Relaxed surfaces of Hf2Se3S3 (Pm)

Miller indices refer to the conventional cell with roughly a = 5.3 Å, b = 3.7 Å, c = 9.4 Å, beta = 97.9°. A slab's termination, or an adsorbate's site, needn't be the most stable one. Unless it was free, the lattice is the bulk crystal's, which may come from another functional.

A (001) slab (4 Hf, 6 S and 6 Se atoms), relaxed in r2SCAN+rVV10 with the first 6 atoms held:
16
Lattice="3.6688 0 0 0 5.3043 0 0 0 30.3949" pbc="T T F"
Hf 1.834 2.638 11.99
S 0 1.531 13.437
Se 0 3.752 13.675
S 1.834 2.969 16.747
S 1.834 5.055 16.719
Hf 0 4.023 18.245
S 1.834 1.044 7.515
S 1.834 4.26 7.513
Hf 0 5.303 9.025
Se 0 2.652 9.993
Se 1.834 5.295 11.019
Se 0 1.372 19.213
Se 1.834 4.016 20.239
Hf 1.834 1.361 21.211
S 0 0.233 22.631
Se 0 2.448 22.931
